Relaxed structures: P-3m1 PtSe2(0001) on R3m InSe(0001)

9 cells of PtSe2(0001) on 7 of InSe(0001), with [1-210] along [41-50]; the film is strained by −4.9% and −4.9% in the plane and +8.0% along its normal. The learned potential PET-MAD placed the film on the substrate, for up to three pairs of terminations. DFT then relaxed up to 6 Å on each side of the interface, with the rest of the substrate held and the rest of the film rigid, and the same atoms of each slab alone.

The interface (42 In, 27 Pt and 96 Se atoms), relaxed in r2SCAN+rVV10:
165
Lattice="-2.011 10.4495 0 -8.044 -6.9663 0 0 0 53.76" pbc="T T F"
Se -8.039 -6.96 7.001
Se -6.028 -3.477 7.001
Se -8.039 0.006 7.001
Se -4.017 0.006 7.001
Se -6.028 3.489 7.001
Se -2.006 3.489 7.001
Se -4.017 6.972 7.001
In -8.039 -4.638 8.274
In -6.028 -1.155 8.274
In -2.006 -1.155 8.274
In -8.039 2.328 8.274
In -4.017 2.328 8.274
In -6.028 5.812 8.274
In -2.006 5.812 8.274
In -8.044 -4.644 11.069
In -6.033 -1.161 11.069
In -2.011 -1.161 11.069
In -8.044 2.322 11.069
In -4.022 2.322 11.069
In -6.033 5.805 11.069
In -2.011 5.805 11.069
Se -6.033 -3.483 12.34
Se -8.044 0 12.34
Se -4.022 0 12.34
Se 0 0 12.34
Se -6.033 3.483 12.34
Se -2.011 3.483 12.34
Se -4.022 6.966 12.34
Se -8.044 -4.644 15.444
Se -6.033 -1.161 15.444
Se -2.011 -1.161 15.444
Se -8.044 2.322 15.444
Se -4.022 2.322 15.444
Se -6.033 5.805 15.444
Se -2.011 5.805 15.444
In -8.044 -2.322 16.714
In -4.022 -2.322 16.714
In -6.033 1.161 16.714
In -2.011 1.161 16.714
In -8.044 4.644 16.714
In -4.022 4.644 16.714
In -2.011 8.127 16.714
In -8.044 -2.322 19.502
In -4.022 -2.322 19.502
In -6.033 1.161 19.502
In -2.011 1.161 19.502
In -8.044 4.644 19.502
In -4.022 4.644 19.502
In -2.011 8.127 19.502
Se -8.044 -4.644 20.772
Se -6.033 -1.161 20.772
Se -2.011 -1.161 20.772
Se -8.044 2.322 20.772
Se -4.022 2.322 20.772
Se -6.033 5.805 20.772
Se -2.011 5.805 20.772
Se -8.044 -2.322 23.876
Se -4.022 -2.322 23.876
Se -6.033 1.161 23.876
Se -2.011 1.161 23.876
Se -8.044 4.644 23.876
Se -4.022 4.644 23.876
Se -2.011 8.127 23.876
In -6.036 -3.485 25.135
In -8.043 0 25.14
In -4.022 0.002 25.14
In 0 0.004 25.135
In -6.034 3.482 25.139
In -2.008 3.482 25.135
In -4.022 6.967 25.133
In -6.045 -3.493 27.912
In -8.036 0.003 27.924
In -4.026 0.007 27.925
In -0.003 0.016 27.912
In -6.038 3.475 27.923
In -1.995 3.478 27.912
In -4.023 6.968 27.908
Se -8.039 -2.319 29.193
Se -4.036 -2.333 29.163
Se -6.032 1.162 29.207
Se -2.012 1.164 29.194
Se -8.045 4.64 29.194
Se -4.006 4.639 29.158
Se -2.015 8.145 29.162
Se -5.978 -4.259 32.605
Se -3.283 -1.949 32.637
Se -6.653 -0.792 32.604
Se -0.614 0.358 32.603
Se -3.975 1.535 32.605
Se -7.329 2.692 32.605
Se -1.309 3.853 32.606
Se -4.657 5.03 32.641
Se -1.969 7.318 32.638
Pt -7.996 -4.66 34
Pt -5.31 -2.334 34.02
Pt -8.664 -1.187 34.022
Pt -2.625 -0.009 34.02
Pt -5.986 1.145 34.009
Pt -9.335 2.301 34.019
Pt -3.309 3.468 34.022
Pt -6.666 4.631 34.023
Pt -3.973 6.95 34.054
Se -7.319 -2.736 35.41
Se -4.64 -0.392 35.415
Se -7.99 0.751 35.416
Se -1.955 1.93 35.41
Se -5.326 3.079 35.417
Se -8.68 4.243 35.411
Se -2.625 5.391 35.432
Se -5.998 6.564 35.431
Se -3.297 8.9 35.43
Se -5.982 -4.264 38.562
Se -3.301 -1.942 38.562
Se -6.652 -0.781 38.562
Se -0.619 0.38 38.562
Se -3.971 1.541 38.562
Se -7.323 2.703 38.562
Se -1.29 3.864 38.562
Se -4.641 5.025 38.562
Se -1.96 7.347 38.562
Pt -7.994 -4.652 39.98
Pt -5.312 -2.329 39.98
Pt -8.664 -1.169 39.98
Pt -2.631 -0.007 39.98
Pt -5.983 1.154 39.98
Pt -9.334 2.315 39.98
Pt -3.301 3.476 39.98
Pt -6.653 4.637 39.98
Pt -3.972 6.959 39.98
Se -7.323 -2.717 41.4
Se -4.642 -0.395 41.4
Se -7.994 0.767 41.4
Se -1.961 1.928 41.4
Se -5.312 3.089 41.4
Se -8.664 4.25 41.4
Se -2.631 5.411 41.4
Se -5.983 6.572 41.4
Se -3.301 8.894 41.4
Se -5.981 -4.26 44.285
Se -3.299 -1.938 44.285
Se -6.651 -0.777 44.285
Se -0.618 0.384 44.285
Se -3.97 1.545 44.285
Se -7.321 2.706 44.285
Se -1.288 3.867 44.285
Se -4.64 5.028 44.285
Se -1.959 7.35 44.285
Pt -7.991 -4.647 45.689
Pt -5.31 -2.325 45.689
Pt -8.662 -1.164 45.689
Pt -2.629 -0.003 45.689
Pt -5.98 1.158 45.689
Pt -9.332 2.319 45.689
Pt -3.299 3.48 45.689
Pt -6.651 4.641 45.689
Pt -3.969 6.964 45.689
Se -7.321 -2.713 47.116
Se -4.64 -0.391 47.116
Se -7.991 0.77 47.116
Se -1.958 1.931 47.116
Se -5.31 3.092 47.116
Se -8.662 4.254 47.116
Se -2.629 5.415 47.116
Se -5.98 6.576 47.116
Se -3.299 8.898 47.116

The strained slab of P-3m1 PtSe2(0001) alone (27 Pt and 54 Se atoms), relaxed in r2SCAN+rVV10:
81
Lattice="-2.011 10.4495 0 -8.044 -6.9663 0 0 0 28" pbc="T T F"
Se -5.984 -4.278 6.784
Se -3.303 -1.956 6.784
Se -6.655 -0.795 6.784
Se -0.622 0.366 6.784
Se -3.973 1.527 6.784
Se -7.325 2.688 6.784
Se -1.292 3.849 6.784
Se -4.644 5.01 6.785
Se -1.962 7.332 6.784
Pt -7.995 -4.665 8.193
Pt -5.314 -2.343 8.193
Pt -8.665 -1.182 8.193
Pt -2.632 -0.021 8.193
Pt -5.984 1.14 8.193
Pt -9.336 2.301 8.193
Pt -3.303 3.462 8.193
Pt -6.655 4.623 8.193
Pt -3.973 6.945 8.193
Se -7.325 -2.73 9.588
Se -4.643 -0.408 9.588
Se -7.995 0.754 9.588
Se -1.962 1.914 9.588
Se -5.314 3.076 9.588
Se -8.665 4.236 9.588
Se -2.632 5.398 9.588
Se -5.984 6.559 9.588
Se -3.303 8.881 9.588
Se -5.987 -4.278 12.58
Se -3.306 -1.956 12.58
Se -6.658 -0.795 12.58
Se -0.625 0.366 12.58
Se -3.977 1.528 12.58
Se -7.328 2.689 12.58
Se -1.295 3.85 12.58
Se -4.647 5.011 12.58
Se -1.966 7.333 12.58
Pt -7.999 -4.666 13.998
Pt -5.318 -2.343 13.998
Pt -8.669 -1.182 13.998
Pt -2.636 -0.021 13.998
Pt -5.988 1.14 13.998
Pt -9.34 2.301 13.998
Pt -3.307 3.462 13.998
Pt -6.658 4.623 13.998
Pt -3.977 6.945 13.998
Se -7.329 -2.731 15.418
Se -4.648 -0.408 15.418
Se -7.999 0.753 15.418
Se -1.966 1.914 15.418
Se -5.318 3.075 15.418
Se -8.67 4.236 15.418
Se -2.637 5.397 15.418
Se -5.988 6.558 15.418
Se -3.307 8.88 15.418
Se -5.986 -4.274 18.303
Se -3.305 -1.952 18.303
Se -6.656 -0.791 18.303
Se -0.623 0.37 18.303
Se -3.975 1.531 18.303
Se -7.327 2.692 18.303
Se -1.294 3.853 18.303
Se -4.645 5.014 18.303
Se -1.964 7.336 18.303
Pt -7.997 -4.661 19.707
Pt -5.316 -2.339 19.707
Pt -8.667 -1.178 19.707
Pt -2.634 -0.017 19.707
Pt -5.986 1.144 19.707
Pt -9.338 2.305 19.707
Pt -3.305 3.466 19.707
Pt -6.656 4.628 19.707
Pt -3.975 6.95 19.707
Se -7.326 -2.727 21.134
Se -4.645 -0.405 21.134
Se -7.997 0.757 21.134
Se -1.964 1.918 21.134
Se -5.315 3.079 21.134
Se -8.667 4.24 21.134
Se -2.634 5.401 21.134
Se -5.986 6.562 21.134
Se -3.304 8.884 21.134
